Relaxed crystal structures

Sr3Pd2 (R-3), relaxed in r2SCAN:
{"group": "R-3", "cell": {"a": 9.506, "c": 17.851}, "sites": [["Sr", "3a", 0, 0, 0], ["Sr", "6c", 0, 0, 0.2042], ["Sr", "18f", 0.0182, 0.2664, 0.5928], ["Pd", "18f", 0.0225, 0.602, 0.5639]]}

Sr7Pd4 (C2/m), relaxed in r2SCAN:
{"group": "C2/m", "cell": {"a": 18.868, "b": 4.449, "c": 17.599, "beta": 105.76}, "sites": [["Sr", "2a", 0, 0, 0], ["Sr", "2d", 0, 0.5, 0.5], ["Sr", "4i", 0.0188, 0, 0.6786], ["Sr", "4i", 0.1687, 0, 0.5321], ["Sr", "4i", 0.1918, 0, 0.3177], ["Sr", "4i", 0.2098, 0, 0.8018], ["Sr", "4i", 0.3427, 0, 0.0223], ["Sr", "4i", 0.4447, 0, 0.824], ["Pd", "4i", 0.069, 0, 0.8644], ["Pd", "4i", 0.1649, 0, 0.1248], ["Pd", "4i", 0.3613, 0, 0.3492], ["Pd", "4i", 0.3876, 0, 0.6151]]}

Sr2Pd7 (R-3m), relaxed in r2SCAN:
{"group": "R-3m", "cell": {"a": 5.458, "c": 39.984}, "sites": [["Sr", "6c", 0, 0, 0.3523], ["Sr", "6c", 0, 0, 0.4493], ["Pd", "3a", 0, 0, 0], ["Pd", "6c", 0, 0, 0.1118], ["Pd", "6c", 0, 0, 0.2219], ["Pd", "9d", 0.5, 0, 0.5], ["Pd", "18h", 0.1658, 0.8342, 0.7229]]}
